Relaxed structures from a DFT study of Sb on Te's site at the perfect screw dislocation in CdTe (F-43m)

They can include metastable forms and reference structures, such as a clean host or a free molecule. Learned potentials proposed many of the starting structures, and made any amorphous part.

The defect in the dipole's cell (Cd288SbTe287, net moment 1 μB), relaxed in r2SCAN:
576
Lattice="24.4714 -22.6404 2.3182 23.7863 22.6404 -2.3204 0 0 18.5481" pbc="T T T"
Cd 33.034 11.84 -0.904
Cd 30.352 8.062 -0.776
Cd 16.933 11.736 -0.834
Te 16.929 14.57 -0.777
Te 22.302 10.821 -0.656
Te 30.354 10.899 -0.722
Te 27.68 7.103 -0.645
Cd 22.299 7.983 -0.642
Cd 24.972 11.787 -0.62
Te 24.962 14.623 -0.48
Cd 19.594 15.52 -0.537
Cd 27.631 15.589 -0.527
Te 19.536 18.345 -0.233
Te 27.574 18.42 -0.249
Cd 22.194 19.321 -0.172
Te 2.274 -0.472 0.215
Cd 45.131 0.421 0.311
Cd 4.931 0.507 0.272
Cd 30.591 -3.238 0.352
Te 42.471 -0.56 0.441
Cd 14.462 -3.305 0.485
Te 10.301 -0.439 0.502
Te 4.892 3.334 0.542
Te 36.05 -4.145 0.598
Cd 39.637 4.226 0.665
Cd 7.558 4.287 0.747
Te 7.561 7.122 0.804
Cd 36.044 -6.979 0.917
Cd 37.006 0.458 0.907
Sb 37.032 3.218 1.029
Te 39.74 7.057 0.967
Cd 10.246 8.025 1.082
Cd 12.912 11.819 1.139
Te 12.945 3.249 1.293
Te 15.605 7.027 1.348
Cd 34.388 8.024 1.271
Cd 11.918 -6.965 1.399
Cd 12.923 0.413 1.401
Te 34.372 10.869 1.388
Cd 15.628 4.186 1.539
Te 31.7 7.119 1.526
Te 18.282 10.798 1.495
Te 9.247 -7.957 1.603
Cd 31.722 4.284 1.618
Cd 18.283 7.961 1.557
Cd 28.999 11.825 1.611
Te 11.936 -4.129 1.72
Te 20.997 3.257 1.745
Te 23.655 7.061 1.682
Cd 26.325 8.026 1.675
Te 26.327 10.864 1.692
Cd 20.954 11.75 1.661
Cd 38.572 -3.309 1.812
Te 29.05 3.333 1.787
Cd 23.666 4.225 1.815
Te 20.944 14.585 1.778
Te 28.992 14.663 1.773
Cd 23.61 15.552 1.85
Te 18.36 -0.558 1.865
Te 34.413 -0.486 1.854
Cd 6.451 -3.239 1.969
Cd 21.022 0.424 1.998
Te 26.413 -0.47 2.102
Cd 29.072 0.505 2.056
Te 23.549 18.38 2.128
Cd 26.212 19.355 2.095
Te 23.897 -4.258 2.502
Cd 18.532 -3.344 2.528
Cd 26.56 -3.285 2.539
Te 46.51 -0.509 2.598
Te 6.282 -0.448 2.573
Cd 0.914 0.465 2.553
Te 31.933 -4.211 2.71
Cd 23.983 -18.419 2.824
Cd 23.956 -7.086 2.786
Te 15.877 -4.294 2.81
Cd 34.582 -3.217 2.801
Cd 41.044 0.369 2.793
Cd 8.928 0.532 2.825
Te 21.312 -19.386 2.887
Te 26.661 -11.782 2.947
Te 21.29 -8.051 2.855
Te 29.325 -7.988 2.865
Cd 43.684 4.174 2.879
Te 23.986 -15.584 2.955
Cd 26.657 -14.619 2.968
Cd 21.3 -10.885 2.976
Cd 29.334 -10.824 3.031
Cd 32.003 -7.048 3.011
Te 40.993 3.224 2.995
Cd 18.633 -14.662 3.073
Te 18.627 -11.827 3.141
Cd 15.923 -7.116 3.104
Te 38.408 -0.663 3.092
Te 8.918 3.355 3.076
Te 34.71 -11.774 3.253
Te 37.38 -7.981 3.281
Cd 35.737 4.182 3.312
Cd 38.372 8.001 3.31
Te 11.589 7.058 3.426
Cd 13.256 -10.812 3.502
Te 14.253 10.84 3.486
Cd 11.593 4.216 3.577
Te 35.709 7.046 3.56
Cd 14.266 7.999 3.643
Te 13.254 -7.971 3.675
Cd 33.035 11.841 3.729
Cd 40.047 -7.114 3.846
Te 14.314 -0.654 3.849
Cd 16.933 11.742 3.8
Cd 7.883 -7.029 3.948
Te 16.963 3.212 3.885
Te 33.054 3.359 3.931
Te 19.63 7.018 3.889
Cd 30.351 8.059 3.856
Te 30.354 10.898 3.914
Te 16.928 14.578 3.853
Cd 19.634 4.179 4.045
Te 27.678 7.102 3.991
Cd 22.301 7.982 3.995
Te 22.304 10.82 3.981
Cd 24.974 11.786 4.017
Te 39.995 -4.289 4.131
Cd 16.959 0.364 4.137
Cd 33.049 0.535 4.142
Te 25.021 3.298 4.144
Cd 27.689 4.266 4.099
Cd 19.594 15.525 4.096
Cd 27.632 15.589 4.109
Te 7.818 -4.189 4.25
Cd 10.464 -3.18 4.169
Te 24.963 14.622 4.157
Te 22.392 -0.508 4.345
Cd 42.649 -3.336 4.412
Te 30.407 -0.455 4.394
Cd 25.054 0.468 4.4
Te 19.533 18.352 4.396
Te 27.574 18.42 4.388
Cd 22.194 19.324 4.462
Cd 22.542 -3.319 4.802
Te 19.883 -4.295 4.861
Te 27.913 -4.226 4.885
Te 2.274 -0.472 4.85
Cd 45.132 0.425 4.94
Cd 4.932 0.506 4.908
Cd 30.578 -3.247 4.99
Te 25.343 -19.345 5.128
Te 25.302 -8.023 5.116
Cd 14.461 -3.305 5.122
Te 42.466 -0.546 5.059
Te 10.302 -0.439 5.139
Cd 28.01 -18.376 5.181
Cd 19.94 -7.12 5.171
Cd 27.971 -7.057 5.166
Te 36.057 -4.145 5.242
Te 4.892 3.333 5.177
Te 28.01 -15.541 5.289
Cd 22.628 -14.666 5.279
Te 22.639 -11.826 5.293
Cd 25.309 -10.859 5.26
Te 19.955 -15.626 5.381
Cd 30.683 -14.584 5.428
Te 30.69 -11.747 5.364
Te 17.272 -8.063 5.414
Te 33.371 -7.968 5.356
Cd 39.724 4.18 5.39
Cd 7.558 4.287 5.383
Te 7.561 7.121 5.44
Cd 17.273 -10.898 5.472
Cd 33.372 -10.809 5.548
Cd 36.042 -6.979 5.559
Cd 37.04 0.423 5.553
Te 39.723 7.025 5.599
Te 37.044 3.256 5.665
Cd 10.246 8.024 5.719
Te 14.593 -11.795 5.79
Cd 12.912 11.816 5.777
Te 12.947 3.249 5.931
Cd 34.374 8.038 5.883
Cd 11.917 -6.965 6.037
Cd 12.924 0.413 6.038
Te 15.606 7.027 5.986
Te 34.366 10.88 6.029
Te 18.282 10.8 6.128
Te 9.246 -7.957 6.239
Cd 15.631 4.185 6.177
Cd 31.681 4.291 6.239
Te 31.691 7.127 6.168
Cd 18.285 7.962 6.193
Cd 29 11.825 6.247
Te 23.655 7.06 6.32
Cd 26.326 8.025 6.312
Te 26.327 10.863 6.33
Cd 20.954 11.751 6.296
Te 11.935 -4.129 6.357
Te 20.996 3.256 6.383
Te 29.019 3.332 6.43
Te 20.943 14.587 6.411
Te 28.991 14.663 6.41
Cd 38.585 -3.309 6.461
Te 18.359 -0.559 6.503
Te 34.424 -0.443 6.467
Cd 23.665 4.224 6.453
Cd 23.61 15.553 6.485
Cd 6.452 -3.239 6.606
Cd 21.021 0.423 6.635
Te 26.404 -0.475 6.741
Cd 29.061 0.504 6.692
Cd 26.211 19.357 6.731
Te 23.548 18.382 6.762
Te 23.891 -4.263 7.14
Cd 18.531 -3.345 7.165
Cd 26.553 -3.288 7.177
Te 46.508 -0.505 7.228
Te 6.281 -0.448 7.209
Cd 0.915 0.468 7.187
Te 31.945 -4.197 7.345
Cd 23.968 -18.419 7.447
Cd 23.951 -7.091 7.423
Te 15.876 -4.296 7.447
Cd 34.588 -3.181 7.427
Cd 41.079 0.362 7.438
Te 21.291 -19.381 7.495
Te 21.285 -8.059 7.492
Te 29.331 -7.983 7.502
Cd 8.928 0.532 7.461
Te 23.984 -15.584 7.591
Cd 26.656 -14.619 7.604
Te 26.663 -11.781 7.584
Cd 21.292 -10.894 7.613
Cd 32.009 -7.036 7.648
Cd 18.612 -14.68 7.714
Cd 29.336 -10.82 7.668
Cd 15.922 -7.117 7.741
Te 38.437 -0.659 7.732
Te 41.077 3.212 7.675
Te 8.917 3.355 7.712
Te 18.62 -11.842 7.779
Te 34.71 -11.775 7.89
Te 37.381 -7.984 7.92
Cd 38.391 8 7.942
Cd 35.71 4.222 8.017
Cd 13.254 -10.814 8.135
Te 11.589 7.057 8.063
Te 14.253 10.838 8.123
Cd 11.592 4.215 8.214
Te 35.714 7.064 8.177
Te 13.253 -7.973 8.312
Cd 14.266 7.997 8.279
Cd 16.934 11.737 8.437
Cd 33.031 11.846 8.369
Cd 40.049 -7.122 8.485
Te 14.315 -0.654 8.487
Te 16.966 3.212 8.524
Te 33.042 3.356 8.543
Te 19.631 7.019 8.526
Cd 30.346 8.065 8.496
Te 16.93 14.571 8.492
Cd 7.882 -7.029 8.585
Te 27.675 7.103 8.632
Cd 22.302 7.981 8.634
Te 22.303 10.82 8.617
Te 30.351 10.902 8.555
Cd 19.638 4.179 8.685
Cd 27.678 4.268 8.746
Cd 24.974 11.785 8.654
Cd 19.596 15.519 8.735
Cd 27.631 15.589 8.747
Te 40.002 -4.3 8.772
Cd 10.463 -3.18 8.807
Cd 16.96 0.364 8.775
Cd 33.057 0.531 8.779
Te 25.013 3.297 8.787
Te 24.962 14.622 8.794
Te 7.817 -4.189 8.887
Te 22.389 -0.51 8.984
Te 30.411 -0.451 9.026
Cd 25.051 0.466 9.039
Te 19.54 18.344 9.038
Te 27.572 18.42 9.025
Cd 42.657 -3.348 9.053
Cd 22.197 19.321 9.101
Cd 22.54 -3.32 9.44
Te 19.882 -4.297 9.499
Te 27.916 -4.224 9.52
Te 2.273 -0.47 9.485
Cd 4.931 0.508 9.544
Cd 30.58 -3.244 9.625
Cd 45.145 0.423 9.581
Te 42.485 -0.561 9.706
Te 25.338 -19.341 9.752
Cd 28.007 -18.375 9.812
Te 25.303 -8.02 9.752
Cd 19.939 -7.122 9.807
Cd 27.973 -7.054 9.802
Cd 14.462 -3.305 9.759
Te 10.301 -0.44 9.777
Te 4.89 3.335 9.809
Cd 19.96 -18.461 9.851
Te 28.01 -15.54 9.924
Cd 22.633 -14.659 9.916
Te 22.641 -11.821 9.93
Cd 25.312 -10.856 9.896
Te 36.061 -4.137 9.872
Te 19.962 -15.621 10.017
Te 30.691 -11.745 10.001
Te 33.374 -7.963 9.992
Cd 39.755 4.188 10.027
Cd 7.557 4.288 10.018
Cd 30.683 -14.583 10.064
Cd 17.274 -10.9 10.108
Te 17.272 -8.065 10.051
Te 7.561 7.122 10.076
Cd 33.373 -10.805 10.184
Cd 36.045 -6.972 10.193
Cd 37.048 0.406 10.182
Te 39.731 7.028 10.237
Te 37.076 3.244 10.289
Te 14.593 -11.798 10.424
Cd 10.246 8.025 10.355
Cd 12.912 11.818 10.412
Cd 34.378 8.035 10.517
Te 12.945 3.248 10.567
Te 15.605 7.026 10.622
Cd 11.918 -6.965 10.674
Cd 12.923 0.412 10.675
Te 34.369 10.876 10.663
Cd 15.629 4.185 10.813
Te 31.696 7.127 10.803
Cd 18.284 7.96 10.829
Te 18.282 10.798 10.767
Te 9.246 -7.953 10.879
Cd 31.693 4.293 10.871
Cd 20.954 11.749 10.933
Cd 28.998 11.825 10.889
Te 11.936 -4.129 10.994
Te 21.002 3.258 11.025
Te 23.657 7.06 10.96
Cd 26.327 8.025 10.955
Te 26.326 10.863 10.969
Te 28.99 14.663 11.048
Cd 38.589 -3.312 11.098
Te 18.361 -0.559 11.141
Te 34.432 -0.446 11.099
Te 29.032 3.333 11.067
Cd 23.673 4.224 11.102
Te 20.943 14.584 11.052
Cd 23.609 15.552 11.123
Cd 6.449 -3.239 11.243
Cd 21.022 0.424 11.274
Cd 29.067 0.504 11.327
Te 26.409 -0.472 11.378
Te 23.547 18.381 11.403
Cd 26.21 19.356 11.369
Te 23.893 -4.261 11.776
Cd 18.532 -3.345 11.803
Cd 26.556 -3.286 11.813
Te 6.279 -0.447 11.846
Cd 0.92 0.468 11.826
Te 46.517 -0.509 11.87
Te 31.948 -4.194 11.98
Te 21.33 -19.384 12.146
Cd 23.998 -18.415 12.09
Te 21.287 -8.056 12.129
Te 29.332 -7.98 12.138
Cd 23.953 -7.089 12.059
Te 15.877 -4.296 12.084
Cd 34.596 -3.19 12.066
Cd 41.09 0.358 12.075
Cd 8.925 0.532 12.098
Te 23.99 -15.58 12.228
Cd 26.66 -14.615 12.241
Te 26.666 -11.777 12.221
Cd 21.295 -10.891 12.25
Cd 29.338 -10.817 12.305
Cd 32.011 -7.033 12.284
Te 41.1 3.208 12.307
Te 8.915 3.356 12.348
Cd 18.623 -14.678 12.351
Te 18.622 -11.84 12.415
Cd 15.923 -7.117 12.377
Te 38.447 -0.661 12.364
Te 34.71 -11.774 12.526
Te 37.381 -7.983 12.554
Cd 35.721 4.222 12.628
Cd 38.401 8.003 12.582
Te 11.588 7.057 12.699
Cd 13.257 -10.816 12.77
Cd 11.59 4.215 12.85
Te 35.723 7.061 12.809
Te 14.252 10.837 12.759
Te 13.254 -7.975 12.948
Cd 14.265 7.997 12.916
Cd 33.033 11.843 13.004
Cd 40.05 -7.128 13.122
Te 14.314 -0.654 13.124
Cd 30.355 8.058 13.138
Cd 16.934 11.736 13.074
Te 16.93 14.569 13.131
Cd 7.881 -7.027 13.223
Te 16.963 3.212 13.16
Te 33.061 3.353 13.175
Te 19.628 7.019 13.163
Te 30.355 10.897 13.193
Cd 19.633 4.18 13.321
Te 27.684 7.102 13.272
Cd 22.299 7.983 13.27
Te 22.302 10.821 13.255
Cd 24.972 11.787 13.292
Te 40.008 -4.306 13.405
Cd 10.463 -3.179 13.443
Cd 16.96 0.364 13.411
Cd 33.067 0.525 13.416
Te 25.039 3.302 13.431
Cd 27.713 4.267 13.398
Te 24.961 14.623 13.431
Cd 19.595 15.52 13.374
Cd 27.63 15.59 13.384
Te 7.817 -4.188 13.524
Te 22.397 -0.505 13.622
Cd 42.66 -3.347 13.691
Te 30.418 -0.45 13.661
Cd 25.06 0.47 13.677
Te 19.534 18.344 13.681
Te 27.573 18.421 13.663
Cd 22.192 19.321 13.74
Te 19.886 -4.293 14.136
Cd 22.544 -3.316 14.077
Te 2.273 -0.471 14.126
Te 27.919 -4.221 14.157
Cd 45.148 0.423 14.219
Cd 4.931 0.507 14.183
Cd 30.584 -3.243 14.261
Te 42.49 -0.562 14.346
Te 25.352 -19.342 14.398
Te 25.305 -8.017 14.389
Cd 19.942 -7.118 14.444
Cd 27.975 -7.051 14.439
Cd 14.462 -3.305 14.395
Te 10.3 -0.438 14.412
Cd 19.98 -18.458 14.486
Cd 28.018 -18.373 14.453
Cd 25.314 -10.853 14.533
Te 36.066 -4.137 14.505
Te 4.892 3.334 14.453
Te 28.014 -15.538 14.562
Cd 22.639 -14.657 14.553
Te 22.644 -11.819 14.566
Te 30.693 -11.743 14.638
Te 33.373 -7.962 14.629
Te 19.969 -15.619 14.656
Cd 30.686 -14.581 14.701
Cd 17.278 -10.897 14.744
Te 17.274 -8.062 14.688
Cd 39.793 4.188 14.658
Cd 7.558 4.287 14.657
Te 7.561 7.121 14.714
Cd 33.374 -10.804 14.821
Cd 36.044 -6.971 14.828
Cd 37.067 0.389 14.827
Te 37.11 3.233 14.887
Te 39.735 7.03 14.877
Cd 10.246 8.024 14.993
Cd 12.911 11.816 15.049
Te 14.596 -11.796 15.061
Cd 34.388 8.039 15.149
Te 12.944 3.249 15.204
Cd 11.918 -6.964 15.308
Cd 12.923 0.413 15.312
Te 15.604 7.027 15.259
Te 34.374 10.878 15.3
Te 31.711 7.121 15.446
Te 18.281 10.798 15.405
Te 9.247 -7.955 15.514
Cd 15.627 4.186 15.45
Cd 31.76 4.287 15.534
Cd 18.282 7.961 15.467
Cd 28.998 11.826 15.523
Te 11.936 -4.128 15.63
Te 23.655 7.062 15.595
Cd 26.325 8.028 15.588
Te 26.326 10.865 15.604
Cd 20.952 11.75 15.571
Cd 38.606 -3.303 15.724
Te 34.439 -0.438 15.74
Te 20.999 3.258 15.658
Te 29.083 3.338 15.72
Cd 23.668 4.226 15.73
Te 20.942 14.584 15.69
Te 28.991 14.663 15.684
Te 18.361 -0.557 15.777
Cd 23.608 15.552 15.761
Cd 6.45 -3.238 15.881
Cd 21.023 0.425 15.91
Te 26.421 -0.466 16.016
Cd 29.081 0.506 15.968
Te 23.548 18.38 16.04
Cd 26.21 19.356 16.006
Te 23.899 -4.256 16.413
Cd 18.533 -3.343 16.439
Cd 26.562 -3.281 16.451
Te 46.511 -0.509 16.514
Te 6.28 -0.447 16.484
Cd 0.915 0.467 16.466
Te 31.951 -4.192 16.617
Cd 24.002 -18.415 16.73
Cd 23.956 -7.085 16.696
Te 15.878 -4.293 16.72
Cd 34.598 -3.185 16.694
Cd 41.077 0.357 16.707
Cd 8.927 0.532 16.735
Te 21.336 -19.384 16.788
Te 21.29 -8.053 16.766
Te 29.334 -7.978 16.775
Te 23.994 -15.579 16.865
Cd 26.664 -14.613 16.878
Te 26.667 -11.776 16.857
Cd 21.298 -10.888 16.887
Cd 29.34 -10.815 16.942
Cd 32.012 -7.032 16.921
Cd 18.624 -14.674 16.988
Cd 15.925 -7.114 17.014
Te 38.45 -0.689 17.002
Te 41.098 3.209 16.954
Te 8.916 3.355 16.987
Te 18.625 -11.836 17.052
Te 34.709 -11.775 17.163
Te 37.38 -7.985 17.189
Cd 35.825 4.254 17.217
Cd 38.411 8.027 17.222
Te 11.588 7.057 17.337
Cd 13.26 -10.807 17.404
Te 14.251 10.839 17.397
Cd 11.591 4.215 17.488
Te 35.734 7.08 17.452
Te 13.255 -7.968 17.584
Cd 14.265 7.998 17.554
Cd 40.049 -7.13 17.761
Te 14.314 -0.654 17.76
Te 16.963 3.212 17.796
Te 19.628 7.019 17.8
Cd 7.883 -7.029 17.86
Te 33.15 3.359 17.853
Te 40 -4.312 18.05
Cd 16.959 0.364 18.048
Cd 19.633 4.18 17.956
Cd 27.697 4.268 18.018
Cd 10.464 -3.18 18.08
Cd 33.088 0.523 18.073
Te 25.029 3.301 18.058
Te 7.818 -4.189 18.161
Cd 42.647 -3.347 18.333
Te 22.396 -0.505 18.257
Te 30.431 -0.441 18.303
Cd 25.058 0.47 18.312
Cd 22.546 -3.316 18.713
Te 19.887 -4.291 18.772
Te 27.924 -4.216 18.794
Te 25.345 -19.343 19.043
Te 25.307 -8.016 19.025
Cd 19.977 -18.458 19.123
Cd 28.012 -18.375 19.093
Cd 19.944 -7.115 19.081
Cd 27.976 -7.048 19.075
Te 28.012 -15.54 19.2
Cd 22.64 -14.655 19.188
Te 22.645 -11.817 19.203
Cd 25.315 -10.852 19.169
Te 19.97 -15.618 19.291
Cd 30.684 -14.583 19.339
Te 30.691 -11.746 19.275
Te 17.276 -8.056 19.324
Te 33.372 -7.967 19.266
Cd 17.282 -10.889 19.38
Cd 33.373 -10.808 19.458
Te 14.598 -11.776 19.697
